Relaxed point defects in LiBC (P63/mmc)

Each is one defect in a periodic cell, named by the atoms that it adds and removes. Nearby atoms may have rearranged, and its site needn't be the most stable one. Unless it was free, the lattice is the bulk crystal's, which may come from another functional.

One interstitial H atom (B8C8HLi8, net moment 0.7 μB), relaxed in r2SCAN with the lattice free:
25
Lattice="2.7557 4.773 0 2.7557 -4.773 0 0 0 -7.005" pbc="T T T"
B 2.794 -3.269 -5.323
B 1.378 -0.816 -5.323
B 4.21 -0.816 -5.323
C 1.41 0.749 -5.335
C 4.178 0.749 -5.335
B 2.794 1.548 -5.312
C 2.794 3.147 -5.335
C 2.794 -1.634 -5.141
H 2.794 -1.634 -4
Li 0.038 -0.043 -3.553
Li 2.794 0.055 -3.505
Li 1.501 2.295 -3.505
Li 4.088 2.295 -3.505
C 2.794 -3.228 -1.806
B 2.794 -1.634 -1.823
C 1.413 -0.836 -1.806
C 4.175 -0.836 -1.806
B 1.409 0.749 -1.803
B 4.179 0.749 -1.803
C 2.794 1.548 -1.811
B 2.794 3.148 -1.803
Li 0.038 -0.043 -0.073
Li 2.794 -0.004 -0.083
Li 1.45 2.325 -0.083
Li 4.139 2.325 -0.083
